Relaxed structures from a DFT study of one Bi atom on free-standing pristine monolayer 1T-PtS2

They can include metastable forms and reference structures, such as a clean host or a free molecule. Learned potentials proposed many of the starting structures, and made any amorphous part.

A slab (BiPt16S32, net moment 1 μB), relaxed in r2SCAN+rVV10:
49
Lattice="14.0943 0 0 -7.0471 12.206 0 0 0 16" pbc="T T F"
S 4.481 2.596 5.725
S 7.89 2.567 5.725
S 6.16 5.509 5.73
S 0.881 2.533 5.797
S 11.461 2.541 5.776
S -0.873 5.593 5.784
S 2.646 5.593 5.792
S 9.696 5.593 5.771
S -2.638 8.643 5.779
S 0.886 8.639 5.784
S 4.413 8.649 5.795
S 7.932 8.662 5.789
S -4.417 11.687 5.79
S -0.877 11.693 5.77
S 2.648 11.692 5.775
S 6.157 11.703 5.783
Pt 2.677 1.535 7.01
Pt 6.176 1.529 7.009
Pt 9.678 1.534 6.992
Pt 13.199 1.532 7.043
Pt -2.642 4.577 7.024
Pt 0.887 4.574 7.038
Pt 4.41 4.574 7.033
Pt 7.931 4.568 7.011
Pt -4.402 7.624 7.025
Pt -0.876 7.627 7.031
Pt 2.648 7.625 7.038
Pt 6.176 7.596 7.014
Pt -6.163 10.678 7.033
Pt -2.637 10.682 7.024
Pt 0.881 10.681 7.023
Pt 4.39 10.689 7.04
S 0.827 0.496 8.327
S 4.42 0.519 8.26
S 7.93 0.518 8.255
S 11.45 0.508 8.306
S -0.884 3.564 8.284
S 2.66 3.553 8.272
S 6.179 3.553 8.267
S 9.684 3.554 8.256
S -2.643 6.608 8.274
S 0.885 6.61 8.284
S 4.418 6.601 8.274
S 7.929 6.595 8.262
S -4.398 9.66 8.282
S -0.877 9.666 8.273
S 2.637 9.665 8.283
S 6.147 9.716 8.321
Bi 6.749 11.34 10.275

A slab (BiPt16S32, net moment 1 μB), relaxed in r2SCAN+rVV10:
49
Lattice="14.0943 0 0 -7.0471 12.206 0 0 0 16" pbc="T T F"
S 0.874 2.543 5.717
S 11.437 2.538 5.707
S 4.434 2.564 5.703
S 7.855 2.566 5.671
S 6.146 5.528 5.672
S -0.888 5.595 5.717
S 2.632 5.596 5.727
S 9.678 5.592 5.706
S -2.649 8.646 5.717
S 0.871 8.644 5.727
S 7.913 8.642 5.707
S 4.391 8.658 5.73
S -4.411 11.698 5.717
S -0.889 11.694 5.727
S 2.642 11.687 5.73
S 6.139 11.686 5.702
Pt 9.662 1.532 6.936
Pt 13.189 1.533 6.947
Pt 6.154 7.609 6.936
Pt 7.919 10.662 6.946
Pt 2.651 1.535 6.977
Pt 6.159 1.526 6.97
Pt 0.872 4.577 6.972
Pt 4.397 4.577 6.97
Pt 7.913 4.573 6.951
Pt 11.435 4.575 6.955
Pt -0.892 7.627 6.97
Pt 2.633 7.628 6.975
Pt 9.676 7.623 6.955
Pt -2.651 10.679 6.971
Pt 0.872 10.679 6.975
Pt 4.396 10.679 6.989
S 0.799 0.465 8.197
S 4.399 0.509 8.223
S 7.919 0.517 8.206
S 11.46 0.509 8.245
S -0.898 3.556 8.209
S 2.637 3.561 8.223
S 6.161 3.562 8.213
S 9.668 3.556 8.193
S -2.66 6.606 8.208
S 0.869 6.609 8.221
S 4.404 6.606 8.206
S 7.91 6.602 8.193
S -4.42 9.657 8.209
S -0.893 9.661 8.221
S 2.632 9.662 8.23
S 6.168 9.676 8.244
Bi 6.679 11.999 10.329

A slab (BiPt16S32, net moment 1 μB), relaxed in r2SCAN+rVV10:
49
Lattice="14.0943 0 0 -7.0471 12.206 0 0 0 16" pbc="T T F"
S 0.818 2.509 5.702
S 4.361 2.521 5.717
S 7.884 2.516 5.726
S 11.415 2.509 5.729
S -0.931 5.567 5.706
S 2.6 5.572 5.717
S 6.16 5.593 5.702
S 9.582 5.594 5.671
S -2.691 8.621 5.705
S 0.838 8.623 5.716
S 4.357 8.625 5.726
S 7.871 8.556 5.671
S -4.455 11.671 5.706
S -0.924 11.675 5.716
S 2.597 11.673 5.726
S 6.117 11.686 5.729
Pt 2.597 1.485 6.946
Pt 0.821 4.562 6.945
Pt 11.388 4.56 6.935
Pt 9.639 7.602 6.95
Pt 7.879 10.637 6.935
Pt 6.122 1.502 6.971
Pt 9.645 1.501 6.974
Pt 13.168 1.502 6.988
Pt 4.377 4.564 6.976
Pt 7.884 4.554 6.969
Pt -0.933 7.603 6.954
Pt 2.598 7.606 6.971
Pt 6.123 7.606 6.969
Pt -2.693 10.651 6.954
Pt 0.834 10.655 6.968
Pt 4.359 10.657 6.974
S 0.846 0.499 8.244
S 4.352 0.479 8.208
S 7.88 0.483 8.22
S 11.405 0.484 8.229
S -0.909 3.538 8.243
S 2.523 3.494 8.197
S 6.125 3.538 8.222
S 9.645 3.546 8.205
S -2.7 6.585 8.192
S 0.828 6.584 8.208
S 4.362 6.59 8.222
S 7.887 6.59 8.212
S -4.458 9.63 8.192
S -0.934 9.634 8.207
S 2.595 9.637 8.22
S 6.129 9.635 8.205
Bi 1.357 2.822 10.329

A slab (BiPt16S32, net moment 1 μB), relaxed in r2SCAN+rVV10:
49
Lattice="14.0943 0 0 -7.0471 12.206 0 0 0 16" pbc="T T F"
S 4.464 2.579 5.612
S 7.939 2.579 5.613
S 2.672 5.618 5.645
S 6.2 5.589 5.613
S 9.728 5.619 5.645
S -0.847 11.715 5.645
S 6.2 11.719 5.647
S 0.915 2.559 5.656
S 11.486 2.559 5.657
S -0.847 5.615 5.651
S -2.61 8.668 5.651
S 0.915 8.668 5.65
S 4.444 8.67 5.655
S 7.957 8.671 5.657
S -4.376 11.723 5.656
S 2.681 11.723 5.655
Pt -0.847 1.55 6.899
Pt 2.692 1.556 6.89
Pt 6.2 1.551 6.88
Pt 9.708 1.557 6.89
Pt -2.61 4.599 6.898
Pt 0.917 4.599 6.898
Pt 4.441 4.598 6.88
Pt 7.96 4.598 6.88
Pt -4.371 7.649 6.898
Pt 2.677 7.649 6.897
Pt 6.2 7.633 6.89
Pt -0.847 7.651 6.898
Pt -6.13 10.701 6.899
Pt -2.608 10.704 6.898
Pt 0.914 10.704 6.897
Pt 4.435 10.7 6.898
S 4.447 0.538 8.137
S 7.953 0.538 8.138
S -0.847 3.581 8.148
S 2.688 3.585 8.138
S 6.2 3.582 8.127
S 9.713 3.586 8.138
S -2.61 6.633 8.145
S 0.916 6.633 8.145
S 4.44 6.622 8.138
S 7.96 6.622 8.138
S -4.372 9.686 8.148
S -0.847 9.686 8.145
S 2.677 9.685 8.147
S 0.882 0.512 8.183
S 11.516 0.512 8.183
S 6.2 9.721 8.183
Bi 6.201 11.72 10.388

A slab (BiPt16S32, net moment 1 μB), relaxed in r2SCAN+rVV10:
49
Lattice="14.0943 0 0 -7.0471 12.206 0 0 0 16" pbc="T T F"
S 4.44 2.568 5.725
S 7.844 2.599 5.724
S 6.169 5.508 5.731
S 0.866 2.541 5.776
S 11.447 2.533 5.797
S -0.893 5.593 5.785
S 2.632 5.594 5.772
S 9.683 5.592 5.793
S -2.651 8.639 5.783
S 0.872 8.643 5.78
S 7.915 8.649 5.794
S 4.397 8.662 5.79
S -4.414 11.692 5.774
S -0.889 11.694 5.77
S 2.651 11.688 5.79
S 6.171 11.704 5.783
Pt -0.871 1.532 7.043
Pt 2.651 1.533 6.99
Pt 6.152 1.529 7.01
Pt 9.651 1.536 7.009
Pt 0.876 4.577 7.024
Pt 4.397 4.568 7.012
Pt 7.918 4.575 7.035
Pt 11.442 4.574 7.038
Pt -0.889 7.627 7.032
Pt 2.636 7.624 7.026
Pt 6.153 7.595 7.014
Pt 9.681 7.626 7.038
Pt -6.156 10.689 7.039
Pt -2.647 10.681 7.022
Pt 0.872 10.682 7.025
Pt 4.397 10.679 7.034
S 0.879 0.507 8.305
S 4.397 0.517 8.255
S 7.909 0.519 8.259
S 11.502 0.495 8.329
S -0.881 3.564 8.285
S 2.644 3.553 8.256
S 6.149 3.553 8.269
S 9.669 3.553 8.272
S -2.65 6.61 8.284
S 0.877 6.608 8.275
S 4.401 6.595 8.263
S 7.911 6.602 8.275
S -4.403 9.665 8.282
S -0.889 9.666 8.274
S 2.633 9.661 8.283
S 6.182 9.717 8.32
Bi 5.586 11.335 10.276

A slab (BiPt16S32, net moment 1 μB), relaxed in r2SCAN+rVV10:
49
Lattice="14.0943 0 0 -7.0471 12.206 0 0 0 16" pbc="T T F"
S 4.403 2.502 5.726
S -4.323 11.74 5.727
S -0.961 11.738 5.731
S 0.877 2.553 5.77
S 7.928 2.553 5.771
S 11.449 2.553 5.779
S -0.886 5.606 5.784
S 2.638 5.607 5.775
S 6.167 5.608 5.776
S 9.691 5.606 5.784
S 4.403 8.64 5.782
S -2.645 8.654 5.792
S 0.885 8.656 5.795
S 7.918 8.655 5.797
S 2.656 11.697 5.79
S 6.15 11.695 5.791
Pt -0.879 1.534 7.024
Pt 2.648 1.537 7.01
Pt 6.157 1.537 7.011
Pt 9.685 1.535 7.025
Pt -2.644 4.586 7.032
Pt 0.879 4.582 7.023
Pt 4.403 4.567 6.991
Pt 7.926 4.582 7.024
Pt -4.406 7.639 7.039
Pt -0.883 7.639 7.038
Pt 2.641 7.617 7.039
Pt 6.162 7.617 7.042
Pt -6.143 10.709 7.012
Pt -2.645 10.691 7.035
Pt 0.855 10.709 7.015
Pt 4.402 10.689 7.033
S 0.895 0.521 8.26
S 4.402 0.527 8.268
S 7.911 0.522 8.263
S 11.45 0.52 8.281
S -0.878 3.566 8.273
S 2.649 3.562 8.255
S 6.156 3.562 8.255
S 9.684 3.566 8.274
S -2.645 6.62 8.284
S 0.878 6.61 8.283
S 4.401 6.617 8.306
S 7.928 6.611 8.284
S 2.678 9.624 8.321
S 6.126 9.626 8.326
S -4.404 9.685 8.274
S -0.886 9.684 8.275
Bi 4.385 9.321 10.274

A slab (BiPt16S32, net moment 1 μB), relaxed in r2SCAN+rVV10:
49
Lattice="14.0943 0 0 -7.0471 12.206 0 0 0 16" pbc="T T F"
S 4.403 8.47 5.922
S 2.653 5.517 5.987
S 6.152 5.517 5.987
S 0.847 2.46 6.128
S 4.402 2.465 6.089
S 7.958 2.46 6.129
S -0.89 5.602 6.075
S 9.694 5.602 6.075
S -2.645 8.661 6.1
S 0.882 8.675 6.096
S 7.922 8.674 6.096
S 11.449 2.566 6.217
S -4.445 11.672 6.16
S -0.845 11.672 6.16
S 2.748 11.725 6.358
S 6.057 11.725 6.358
Pt 4.402 4.524 7.276
Pt 0.887 4.563 7.29
Pt 7.918 4.563 7.29
Pt -0.876 7.637 7.334
Pt 2.639 7.555 7.262
Pt 6.166 7.554 7.263
Pt 9.681 7.637 7.334
Pt 2.636 1.497 7.383
Pt 6.169 1.497 7.383
Pt -2.645 4.631 7.375
Pt -2.645 10.669 7.377
Pt 0.897 10.675 7.432
Pt 7.907 10.675 7.432
Pt -0.888 1.605 7.518
Pt 9.693 1.604 7.519
Pt 4.402 10.491 7.482
S 4.402 6.546 8.493
S 0.89 6.579 8.541
S 7.915 6.579 8.542
S 4.402 0.497 8.636
S 2.641 3.562 8.564
S 6.164 3.562 8.564
S -0.84 3.704 8.648
S 9.645 3.704 8.648
S -2.645 6.656 8.594
S 2.582 9.483 8.638
S 6.222 9.483 8.639
S -4.401 9.642 8.617
S -0.889 9.642 8.617
S 0.883 0.51 8.708
S 7.921 0.51 8.708
S 11.45 1.37 9.116
Bi 4.401 11.266 10.078

A slab (BiPt16S32, net moment 1 μB), relaxed in r2SCAN+rVV10:
49
Lattice="14.0943 0 0 -7.0471 12.206 0 0 0 16" pbc="T T F"
S 4.296 8.377 6.111
S 6.346 11.926 6.11
S 4.411 2.539 6.248
S 7.96 2.511 6.248
S 6.143 5.601 6.238
S 9.684 5.599 6.24
S -2.65 8.648 6.241
S 7.884 8.671 6.24
Pt 4.556 10.593 6.21
S -4.421 11.714 6.238
S -0.838 11.685 6.248
S 2.603 11.72 6.194
S 11.466 2.549 6.297
S 0.872 2.563 6.286
S -0.886 5.597 6.287
S 2.62 5.592 6.287
S 0.883 8.63 6.298
Pt 2.652 1.535 7.503
Pt 6.178 1.519 7.492
Pt 9.701 1.511 7.532
Pt 0.866 4.585 7.545
Pt 4.401 4.565 7.504
Pt 7.921 4.572 7.473
Pt 11.435 4.596 7.525
Pt -0.906 7.633 7.525
Pt 6.128 7.617 7.498
Pt 9.671 7.639 7.484
Pt -6.175 10.719 7.497
Pt -2.642 10.689 7.473
Pt 0.899 10.678 7.532
Pt -0.852 1.575 7.566
Pt 2.614 7.579 7.567
S 4.414 0.507 8.734
S 6.172 3.552 8.734
S 7.926 6.599 8.731
S -4.395 9.671 8.731
S 0.905 0.522 8.774
S 7.935 0.505 8.758
S -0.903 3.628 8.827
S 2.648 3.557 8.771
S 9.661 3.603 8.766
S -2.679 6.632 8.754
S 0.81 6.596 8.828
S 4.404 6.584 8.774
S -0.933 9.666 8.767
S 6.461 9.493 8.931
S 11.463 0.873 8.981
S 2.332 9.471 8.982
Bi 4.408 10.678 9.89

A slab (BiPt16S32, net moment 1 μB), relaxed in r2SCAN+rVV10:
49
Lattice="14.0943 0 0 -7.0471 12.206 0 0 0 16" pbc="T T F"
S 1.032 2.633 5.921
S 4.465 2.594 5.984
S 2.714 5.625 5.985
S 8.016 2.558 6.128
S -0.905 5.579 6.095
S 6.233 5.636 6.087
S -2.657 8.64 6.098
S 0.87 8.65 6.073
S 4.459 8.718 6.128
S -4.432 11.688 6.094
S -0.885 11.69 6.073
S 9.73 5.576 6.159
S 7.93 8.694 6.159
S 2.622 11.688 6.218
S 11.481 2.438 6.359
S 6.087 11.78 6.36
Pt 6.174 1.542 7.288
Pt 2.707 1.563 7.261
Pt 0.944 4.618 7.26
Pt 4.449 4.606 7.274
Pt -0.886 7.621 7.332
Pt 2.658 7.631 7.288
Pt -2.654 10.684 7.332
Pt -2.63 4.566 7.431
Pt 7.954 4.589 7.382
Pt -4.396 7.636 7.376
Pt 6.188 7.649 7.382
Pt -6.172 10.701 7.431
Pt 0.833 10.655 7.373
Pt 9.623 1.483 7.519
Pt -0.718 1.623 7.484
Pt 4.332 10.648 7.519
S 4.427 0.536 8.539
S 2.698 3.595 8.49
S 0.914 6.621 8.54
S 7.78 0.475 8.647
S 1.066 0.551 8.638
S 6.164 3.561 8.562
S -0.754 3.704 8.638
S -2.628 6.63 8.616
S 4.402 6.613 8.562
S 7.937 6.619 8.634
S -0.92 9.643 8.591
S 2.538 9.556 8.646
S -4.384 9.67 8.616
S 9.685 3.566 8.708
S 6.167 9.66 8.708
S 10.704 0.079 9.119
Bi 12.705 1.238 10.079

A slab (BiPt16S32, net moment 1 μB), relaxed in r2SCAN+rVV10:
49
Lattice="14.0943 0 0 -7.0471 12.206 0 0 0 16" pbc="T T F"
S 7.172 11.098 6.039
S 1.326 2.819 6.754
Pt -0.942 2.665 6.869
S 10.889 2.782 6.939
S -0.925 5.628 7.128
S -4.207 11.602 7.1
S 4.464 2.538 7.216
S 2.711 5.69 7.192
S 8 8.431 7.187
S 7.831 2.529 7.29
S 6.148 5.588 7.251
S 9.613 5.619 7.278
S -2.648 8.611 7.32
S 0.863 8.666 7.324
S 4.38 8.714 7.303
S -0.875 11.667 7.35
S 2.552 11.672 7.384
Bi 12.957 0.28 7.64
Pt -5.994 10.514 8.205
Pt 2.627 1.505 8.277
Pt 0.932 4.614 8.329
Pt 11.369 4.599 8.439
Pt 4.397 4.576 8.47
Pt 7.876 4.573 8.526
Pt -0.889 7.602 8.532
Pt 2.629 7.635 8.547
Pt 6.162 7.621 8.476
Pt 6.117 1.505 8.571
Pt 9.582 1.531 8.555
Pt 9.692 7.572 8.573
Pt -2.632 10.641 8.563
Pt 0.834 10.652 8.643
Pt 4.285 10.676 8.672
S -0.868 3.426 9.345
S 0.838 0.4 9.351
S 2.587 3.515 9.593
S 6.259 9.703 9.624
S 4.269 0.505 9.734
S 0.856 6.537 9.742
S 4.4 6.606 9.748
S 6.111 3.557 9.78
S 9.659 3.585 9.756
S -2.593 6.542 9.807
S 7.886 6.594 9.778
S -4.436 9.646 9.794
S 7.88 0.511 9.866
S -0.901 9.576 9.872
S 2.553 9.572 9.906
S 11.198 0.502 9.961

A slab (BiPt16S32, net moment 1 μB), relaxed in r2SCAN+rVV10:
49
Lattice="14.0943 0 0 -7.0471 12.206 0 0 0 16" pbc="T T F"
S 7.299 11.045 6.021
Bi 12.272 0.034 6.295
S 0.837 2.588 7.249
S 8.027 8.464 7.229
S 4.343 8.661 7.249
S -4.197 11.703 7.229
S 4.412 2.562 7.332
S 2.614 5.611 7.315
S 6.153 5.578 7.332
S 7.869 2.576 7.39
S 11.321 2.685 7.358
S -0.931 5.627 7.411
S 9.691 5.602 7.434
S -2.638 8.643 7.44
S 0.827 8.673 7.412
S -0.888 11.692 7.434
S 2.453 11.739 7.359
Pt -6.034 10.604 8.233
Pt 2.616 1.524 8.485
Pt 13.125 1.572 8.455
Pt 6.154 7.653 8.484
Pt 4.319 10.733 8.454
Pt 6.126 1.546 8.636
Pt 9.618 1.567 8.623
Pt 0.858 4.584 8.578
Pt 4.378 4.592 8.572
Pt 7.89 4.601 8.636
Pt 2.625 7.645 8.578
Pt -2.663 4.62 8.706
Pt -0.893 7.636 8.684
Pt 9.687 7.62 8.666
Pt -2.637 10.686 8.667
Pt 0.833 10.676 8.707
S 0.786 0.407 9.498
S 6.207 9.796 9.497
S 11.441 0.514 9.735
S 4.331 0.546 9.845
S 2.604 3.536 9.785
S 4.406 6.657 9.785
S 7.858 6.657 9.844
S 7.891 0.54 9.917
S -0.857 3.619 9.904
S 6.112 3.592 9.863
S 9.644 3.576 9.917
S 0.896 6.603 9.88
S 2.603 9.613 9.904
S -4.489 9.711 9.851
S -2.638 6.646 9.978
S -0.908 9.641 9.979

A slab (BiPt16S32, net moment 1 μB), relaxed in r2SCAN+rVV10:
49
Lattice="14.0943 0 0 -7.0471 12.206 0 0 0 16" pbc="T T F"
Bi 4.909 10.973 5.922
S 6.909 12.129 6.883
S 11.447 2.549 7.291
S 7.929 8.643 7.291
S 7.903 2.538 7.383
S 4.44 2.566 7.407
S 0.982 2.653 7.352
S -0.882 5.596 7.437
S 6.148 5.579 7.383
S 9.677 5.59 7.364
S 4.274 8.505 7.361
S -2.644 8.648 7.437
S -4.261 11.733 7.352
S 2.453 11.658 7.362
S 2.606 5.588 7.46
S 0.821 8.614 7.509
S -0.907 11.672 7.46
Pt -0.813 1.561 8.48
Pt 4.237 10.586 8.517
Pt -6.104 10.725 8.48
Pt 9.692 1.508 8.568
Pt 2.686 1.553 8.625
Pt 7.915 4.572 8.623
Pt 11.426 4.56 8.616
Pt 6.15 7.643 8.568
Pt 9.66 7.619 8.616
Pt 6.174 1.525 8.666
Pt 0.862 4.578 8.71
Pt 4.405 4.588 8.667
Pt -0.93 7.603 8.725
Pt 2.576 7.591 8.739
Pt 0.812 10.646 8.739
Pt -2.654 10.667 8.71
S 11.526 0.429 9.641
S 6.133 9.771 9.641
S 0.898 0.521 9.782
S 9.684 3.515 9.84
S 7.884 6.633 9.84
S 4.404 0.519 9.925
S 7.952 0.521 9.905
S -0.94 3.491 9.871
S 2.649 3.558 9.925
S 6.177 3.569 9.9
S -2.714 6.573 9.911
S 4.425 6.63 9.904
S -4.496 9.65 9.871
S 0.805 6.584 10.014
S -0.945 9.615 10.014
S 2.488 9.576 10.078

A slab (BiPt16S32, net moment 1 μB), relaxed in r2SCAN+rVV10:
49
Lattice="14.0943 0 0 -7.0471 12.206 0 0 0 16" pbc="T T F"
Bi 13.213 0.942 5.922
S 6.164 10.838 6.884
S -4.402 11.698 7.291
S 2.636 11.698 7.292
S 4.408 2.566 7.383
S 7.92 2.566 7.383
S 0.937 2.726 7.362
S 11.391 2.726 7.362
S 6.164 5.552 7.407
S 4.359 8.504 7.352
S 7.969 8.504 7.352
S -2.645 8.646 7.436
S 0.879 8.646 7.437
S -0.883 11.711 7.364
S 2.629 5.629 7.459
S 9.698 5.629 7.459
S -0.883 5.662 7.508
Pt -0.883 1.718 8.518
Pt 4.408 10.604 8.481
Pt 7.92 10.603 8.481
Pt 2.622 1.533 8.568
Pt 6.164 1.539 8.623
Pt 9.706 1.533 8.568
Pt 6.164 7.577 8.625
Pt -2.649 10.711 8.617
Pt 0.883 10.711 8.617
Pt 4.396 4.571 8.666
Pt 7.932 4.571 8.666
Pt -2.647 4.654 8.738
Pt 0.881 4.654 8.738
Pt -4.399 7.645 8.71
Pt 2.632 7.645 8.71
Pt -0.883 7.684 8.724
S 0.771 0.483 9.641
S 11.557 0.483 9.641
S 4.364 0.536 9.84
S 7.964 0.536 9.84
S 6.164 9.642 9.782
S 2.637 3.534 9.904
S 6.164 3.547 9.9
S 9.691 3.534 9.904
S 4.409 6.606 9.925
S 7.919 6.606 9.925
S -4.439 9.749 9.871
S -0.883 9.744 9.911
S 2.673 9.749 9.872
S -2.633 6.691 10.014
S 0.867 6.691 10.014
S -0.883 3.738 10.078

A slab (BiPt16S32, net moment 1 μB), relaxed in r2SCAN+rVV10:
49
Lattice="14.0943 0 0 -7.0471 12.206 0 0 0 16" pbc="T T F"
S 6.155 11.502 5.921
S 4.405 8.549 5.986
S 7.905 8.549 5.986
S 2.599 5.491 6.128
S 6.155 5.496 6.089
S 9.711 5.491 6.128
S -2.647 8.633 6.075
S 0.863 8.633 6.074
S -4.419 11.706 6.096
S -0.892 11.693 6.1
S 2.635 11.706 6.095
S 4.355 2.498 6.16
S 7.955 2.498 6.16
S -0.892 5.597 6.218
S 0.762 2.55 6.359
S 11.548 2.55 6.359
Pt 2.64 7.595 7.289
Pt 6.155 7.556 7.275
Pt 9.671 7.595 7.289
Pt 4.392 10.586 7.261
Pt 7.919 10.586 7.261
Pt -2.661 10.668 7.334
Pt 0.877 10.668 7.333
Pt 2.613 1.501 7.432
Pt 6.155 1.494 7.377
Pt 9.697 1.501 7.432
Pt 4.389 4.529 7.383
Pt 7.921 4.529 7.383
Pt -0.892 7.662 7.374
Pt 13.202 1.315 7.483
Pt -2.649 4.636 7.519
Pt 0.865 4.636 7.519
S -4.427 9.61 8.541
S 2.643 9.61 8.54
S 6.155 9.578 8.491
S 0.928 0.307 8.639
S 11.382 0.308 8.638
S 4.399 0.467 8.617
S 7.911 0.467 8.617
S 6.155 3.529 8.636
S 4.393 6.593 8.563
S 7.917 6.593 8.563
S -2.697 6.736 8.647
S 0.913 6.736 8.647
S -0.892 9.687 8.593
S 2.636 3.542 8.708
S 9.674 3.542 8.708
S -0.892 4.402 9.116
Bi -0.892 2.092 10.079

A slab (BiPt16S32, net moment 1 μB), relaxed in r2SCAN+rVV10:
49
Lattice="14.0943 0 0 -7.0471 12.206 0 0 0 16" pbc="T T F"
S 1.159 2.571 6.111
S 11.154 2.571 6.112
Pt -0.891 1.688 6.214
S -0.891 5.532 6.239
S 2.639 5.559 6.236
S 6.156 5.589 6.244
S 9.674 5.559 6.236
S -2.651 8.626 6.239
S 0.87 8.626 6.239
S 4.406 8.678 6.246
S 7.907 8.678 6.246
S 6.156 11.64 6.195
S 4.408 2.511 6.285
S 7.905 2.511 6.286
S -4.401 11.695 6.298
S -0.891 11.679 6.286
S 2.62 11.695 6.298
Pt 6.156 1.496 7.544
Pt 0.901 4.538 7.497
Pt 11.412 4.538 7.497
Pt 4.408 4.568 7.501
Pt 7.905 4.568 7.501
Pt -0.891 7.594 7.483
Pt 2.641 7.612 7.471
Pt 6.156 7.631 7.49
Pt 9.672 7.612 7.471
Pt -2.644 10.643 7.524
Pt 0.862 10.643 7.524
Pt 4.401 10.685 7.532
Pt 7.912 10.685 7.532
Pt 2.691 1.514 7.567
Pt 9.622 1.513 7.567
S -2.665 6.604 8.73
S 0.884 6.604 8.73
S 4.399 6.608 8.731
S 7.914 6.608 8.731
S 4.444 0.442 8.827
S 7.869 0.442 8.827
S 2.658 3.562 8.773
S 6.156 3.555 8.769
S 9.655 3.562 8.773
S -4.391 9.603 8.765
S -0.891 9.608 8.753
S 2.609 9.603 8.766
S 6.157 9.657 8.757
S -0.891 3.89 8.931
S 1.194 0.322 8.984
S 11.119 0.322 8.984
Bi 13.204 1.517 9.889
